Relaxed point defects in Nb3N5 (Cmcm)

Each is one defect in a periodic cell, named by the atoms that it adds and removes. Nearby atoms may have rearranged, and its site needn't be the most stable one. Unless it was free, the lattice is the bulk crystal's, which may come from another functional.

One interstitial H atom (HN20Nb12), relaxed in r2SCAN with the lattice free:
33
Lattice="-1.9457 -5.1483 -0.0111 -9.7018 -5.1583 -0.0044 0.0224 10.2659 -10.3176" pbc="T T T"
Nb -5.811 3.79 -9.763
Nb -9.664 3.769 -9.65
N -7.747 3.188 -9.622
N -1.932 8.28 -9.598
N -5.814 5.631 -9.136
N -1.804 5.623 -9.132
Nb -7.745 2.05 -7.779
Nb -3.876 2.061 -7.753
N -5.811 2.702 -7.782
N -1.931 2.749 -7.796
N -7.768 0.474 -6.434
N -3.884 0.483 -6.438
N -9.698 -1.991 -5.965
N -3.867 3.171 -5.963
Nb -7.766 -1.37 -5.86
Nb -1.926 3.785 -5.806
Nb -9.703 -3.818 -4.58
Nb -3.86 1.352 -4.594
N -7.757 -3.201 -4.456
N -1.932 1.966 -4.436
N -7.739 -0.512 -3.97
N -3.865 -0.487 -3.979
Nb -7.746 -2.116 -2.704
N -9.696 -2.757 -2.626
N -5.817 -2.685 -2.637
Nb -3.871 -2.068 -2.64
H -1.343 -0.353 -1.48
N -10.044 -5.618 -1.267
N -5.727 -5.602 -1.287
N -9.698 -8.315 -0.825
N -3.883 -3.13 -0.805
Nb -5.814 -3.763 -0.659
Nb -1.918 -3.662 -0.604
